Relaxed structures: Pnma SrNbO3(010) on Cmcm LaRh(010)

1 cell of SrNbO3(010) on 2 of LaRh(010), with [001] along [10-1]; the film is strained by +2.0% and −1.2% in the plane and −0.3% along its normal. The learned potential PET-MAD placed the film on the substrate, for up to three pairs of terminations. DFT then relaxed up to 6 Å on each side of the interface, with the rest of the substrate held and the rest of the film rigid, and the same atoms of each slab alone.

The interface (8 La, 6 Nb, 18 O, 8 Rh and 6 Sr atoms), relaxed in r2SCAN+rVV10:
46
Lattice="3.966 4.0978 0 -3.966 4.0978 0 0 0 34.56" pbc="T T F"
La -1.988 5.126 6.928
La 1.978 5.126 6.928
Rh -0.012 3.072 7.501
Rh -0.012 7.17 7.501
Rh -0.001 1.025 9.507
Rh 0 5.122 9.507
La -1.988 3.076 10.03
La 1.978 3.076 10.03
La -0.01 1.023 12.528
La -0.01 5.121 12.519
Rh -1.992 3.068 13.153
Rh 1.975 3.068 13.156
Rh -2.064 5.108 15.055
Rh 2.012 5.12 15.055
La -0.023 3.093 15.796
La -0.032 7.135 15.797
O -0.03 5.114 17.643
Nb -2.013 5.114 17.661
Nb 1.954 5.114 17.662
O -2.013 3.063 17.842
O 1.952 3.063 17.807
O -0.03 1.016 17.899
Sr -0.032 3.091 19.698
Sr -0.039 7.158 19.704
O -1.813 5.135 19.752
O 1.758 5.067 19.751
O -0.03 1.147 21.534
O -2.143 3.056 21.713
Nb -2.018 5.099 21.737
Nb 1.958 5.108 21.737
O 2.08 3.056 21.802
O -0.031 4.975 21.981
Sr 0.001 3.008 23.703
Sr -0.007 7.098 23.715
O -2.275 5.057 23.767
O 2.19 5.18 23.768
O -0.032 5.005 25.477
O 2.037 3.052 25.721
O -2.098 3.053 25.802
Nb -2.029 5.097 25.779
Nb 1.967 5.105 25.78
O -0.031 1.091 26.031
Sr -0.031 3.216 27.556
Sr -0.037 7.013 27.576
O -1.693 5.125 27.748
O 1.622 5.071 27.749

The strained slab of Pnma SrNbO3(010) alone (6 Nb, 18 O and 6 Sr atoms), relaxed in r2SCAN+rVV10:
30
Lattice="3.966 4.0978 0 -3.966 4.0978 0 0 0 24" pbc="T T F"
O -0.044 5.11 6.936
O -2.029 3.06 7.144
O 1.939 3.061 7.105
Nb -2.003 5.117 7.143
Nb 1.916 5.107 7.142
O -0.044 1.016 7.228
Sr -0.05 3.057 8.903
Sr -0.044 7.178 8.917
O -1.83 5.127 9.057
O 1.752 5.065 9.057
O -0.039 1.146 10.833
O -2.156 3.05 11.024
O 2.074 3.051 11.114
Nb -2.026 5.094 11.059
Nb 1.949 5.101 11.059
O -0.039 4.968 11.287
Sr -0.006 3.002 13.008
Sr -0.014 7.092 13.021
O -2.282 5.052 13.073
O 2.183 5.174 13.073
O -0.04 4.999 14.782
O 2.03 3.046 15.027
O -2.105 3.047 15.108
Nb -2.036 5.091 15.085
Nb 1.96 5.099 15.086
O -0.038 1.086 15.337
Sr -0.039 3.211 16.862
Sr -0.044 7.008 16.881
O -1.7 5.12 17.054
O 1.615 5.065 17.054

The interface (8 La, 6 Nb, 18 O, 8 Rh and 6 Sr atoms), relaxed in r2SCAN+rVV10:
46
Lattice="3.966 4.0978 0 -3.966 4.0978 0 0 0 34.56" pbc="T T F"
La -1.988 5.126 6.651
La 1.978 5.126 6.651
Rh -0.012 3.072 7.224
Rh -0.012 7.17 7.224
Rh -0.001 1.025 9.23
Rh 0 5.122 9.23
La -1.988 3.076 9.753
La 1.978 3.076 9.753
La -0.002 1.028 12.254
La -0.002 5.125 12.252
Rh -1.985 3.078 12.832
Rh 1.981 3.078 12.848
Rh -1.989 5.101 14.845
Rh 1.988 5.153 14.845
La 0.028 3.081 15.415
La -0.026 7.171 15.415
O 0.228 3.106 17.9
O -0.225 7.147 17.9
Sr 1.979 5.06 18.053
Sr -1.975 5.194 18.054
O -1.98 3.086 19.697
O -0.005 1.029 19.882
Nb -0.005 3.072 19.889
Nb 0.011 7.178 19.89
O 0.01 5.127 19.952
O 1.985 3.067 20.144
O -0.226 3.043 21.899
Sr -1.963 5.106 21.931
Sr 1.99 5.109 21.931
O 0.221 7.235 21.9
O 1.98 2.932 23.695
O 0.153 5.141 23.842
Nb -0.004 3.084 23.909
Nb 0.001 7.192 23.91
O -0.157 1.042 23.964
O -1.985 3.261 24.116
O 0.165 3.126 25.911
O -0.17 7.145 25.912
Sr -2.012 5.152 26.033
Sr 1.964 5.178 26.026
O -0.013 1.055 27.807
O -1.998 3.105 27.779
Nb 0.004 3.119 27.841
Nb -0.039 7.203 27.841
O -0.019 5.153 27.851
O 1.968 3.11 28.021

The strained slab of Pnma SrNbO3(010) alone (6 Nb, 18 O and 6 Sr atoms), relaxed in r2SCAN+rVV10:
30
Lattice="3.966 4.0978 0 -3.966 4.0978 0 0 0 24" pbc="T T F"
O 0.358 3.105 6.985
O -0.351 7.158 6.986
Sr 1.986 5.01 7.098
Sr -1.978 5.256 7.102
O -1.978 3.1 8.619
O -0.015 1.032 8.892
Nb -0.001 3.076 8.903
Nb 0.012 7.18 8.903
O 0.026 5.13 8.961
O 1.987 3.055 9.268
O -0.267 3.049 10.915
O 0.265 7.238 10.915
Sr -1.958 5.111 10.98
Sr 1.993 5.107 10.976
O 1.982 2.937 12.721
Nb -0.002 3.089 12.935
O 0.155 5.146 12.868
Nb 0.003 7.197 12.936
O -0.155 1.048 12.99
O -1.983 3.266 13.142
O 0.167 3.131 14.937
O -0.168 7.15 14.938
Sr -2.01 5.158 15.059
Sr 1.966 5.183 15.052
O -0.011 1.06 16.833
O -1.996 3.11 16.804
Nb 0.006 3.124 16.867
O -0.017 5.158 16.877
Nb -0.037 7.208 16.867
O 1.97 3.115 17.047
